Relaxed structures: Mo0.75W0.25S2 on PtSTe

In the stack, the two sheets are strained by up to about 3% to share a cell.

The stack (Mo21Pt19S75Te19W7), relaxed in r2SCAN+rVV10:
141
Lattice="16.587 0 0 -8.2935 14.3647 0 0 0 23.4085" pbc="T T F"
S 4.367 0.501 7.027
S 10.909 1.261 7.027
S 0.874 2.016 7.027
S 7.42 2.772 7.026
S 13.967 3.531 7.028
S 3.931 4.285 7.027
S 10.475 5.04 7.027
S 0.439 5.799 7.023
S 6.985 6.554 7.027
S -3.054 7.308 7.023
S 3.493 8.068 7.022
S 10.039 8.819 7.028
S 0.001 9.576 7.027
S 6.545 10.333 7.027
S -3.49 11.085 7.023
S 3.053 11.846 7.022
S -6.986 12.598 7.027
S -0.437 13.354 7.022
S 6.107 14.115 7.027
Pt 16.585 -0.001 8.215
Pt 6.55 0.754 8.214
Pt 13.091 1.515 8.215
Pt 3.06 2.267 8.213
Pt 9.602 3.025 8.216
Pt -0.436 3.785 8.213
Pt 6.113 4.538 8.215
Pt 12.657 5.294 8.214
Pt 2.621 6.052 8.212
Pt 9.166 6.804 8.216
Pt -0.872 7.562 8.214
Pt 5.674 8.317 8.214
Pt -4.364 9.071 8.214
Pt 2.183 9.83 8.214
Pt 8.727 10.581 8.215
Pt -1.308 11.339 8.214
Pt 5.232 12.097 8.213
Pt -4.799 12.846 8.213
Pt 1.744 13.608 8.213
Te 2.185 0.247 9.615
Te 8.731 1.006 9.628
Te 15.272 1.769 9.618
Te 5.246 2.519 9.622
Te 11.781 3.281 9.628
Te 1.751 4.038 9.617
Te 8.296 4.789 9.63
Te -1.748 5.552 9.624
Te 4.806 6.304 9.626
Te 11.348 7.057 9.629
Te 1.312 7.818 9.626
Te 7.855 8.565 9.63
Te -2.181 9.323 9.628
Te 4.362 10.081 9.628
Te -5.675 10.828 9.624
Te 0.874 11.592 9.629
Te 7.412 12.344 9.622
Te -2.614 13.098 9.624
Te 3.921 13.861 9.625
S 2.085 0.519 13.302
S 10.382 0.513 13.271
S -0.866 1.533 13.297
S 7.414 1.537 13.276
S 4.444 2.563 13.291
S 12.761 2.559 13.28
S 1.492 3.584 13.298
S 9.789 3.59 13.268
S -1.465 4.604 13.286
S 6.819 4.615 13.274
S 3.857 5.636 13.28
S 12.163 5.637 13.271
S 0.899 6.659 13.28
S 9.193 6.668 13.268
S -2.06 7.691 13.271
S 6.232 7.695 13.27
S -5.018 8.725 13.271
S 3.27 8.715 13.271
S 0.311 9.743 13.268
S 8.609 9.754 13.274
S -2.657 10.78 13.272
S 5.648 10.779 13.274
S -5.614 11.809 13.286
S 2.682 11.798 13.267
S -0.285 12.829 13.27
S 8.018 12.831 13.292
S -3.253 13.858 13.284
S 5.06 13.85 13.282
W 8.604 0.17 14.844
Mo 10.971 2.226 14.844
Mo 8.015 3.25 14.844
Mo 10.379 5.296 14.841
W 7.417 6.327 14.842
Mo 4.455 7.346 14.845
Mo -3.831 7.352 14.843
W 1.494 8.376 14.844
Mo 9.786 8.382 14.842
Mo -1.47 9.401 14.842
Mo 6.833 9.406 14.844
W -4.429 10.433 14.847
Mo 3.862 10.433 14.842
Mo 0.907 11.457 14.84
Mo -2.063 12.49 14.847
Mo 3.272 13.504 14.845
Mo 0.309 0.173 14.87
Mo 5.639 1.193 14.856
Mo 13.943 1.194 14.858
W 2.678 2.224 14.869
Mo -0.284 3.241 14.867
Mo 5.043 4.278 14.853
W 13.343 4.272 14.85
Mo 2.09 5.3 14.858
Mo -0.88 6.328 14.85
Mo 9.196 11.453 14.856
W 6.237 12.483 14.854
Mo -5.018 13.513 14.863
S 2.089 0.514 16.439
S 10.379 0.512 16.415
S -0.877 1.535 16.437
S 7.425 1.536 16.419
S 4.46 2.566 16.43
S 12.748 2.565 16.422
S 1.495 3.594 16.435
S 9.789 3.593 16.415
S -1.473 4.618 16.426
S 6.828 4.619 16.417
S 3.866 5.645 16.424
S 12.158 5.642 16.416
S 0.9 6.672 16.422
S 9.194 6.667 16.413
S -2.061 7.698 16.417
S 6.236 7.695 16.415
S -5.019 8.719 16.415
S 3.272 8.719 16.414
S 0.312 9.747 16.412
S 8.605 9.742 16.42
S -2.652 10.774 16.416
S 5.641 10.772 16.418
S -5.612 11.794 16.426
S 2.678 11.797 16.414
S -0.279 12.825 16.415
S 8.01 12.819 16.431
S -3.241 13.85 16.427
S 5.047 13.846 16.423
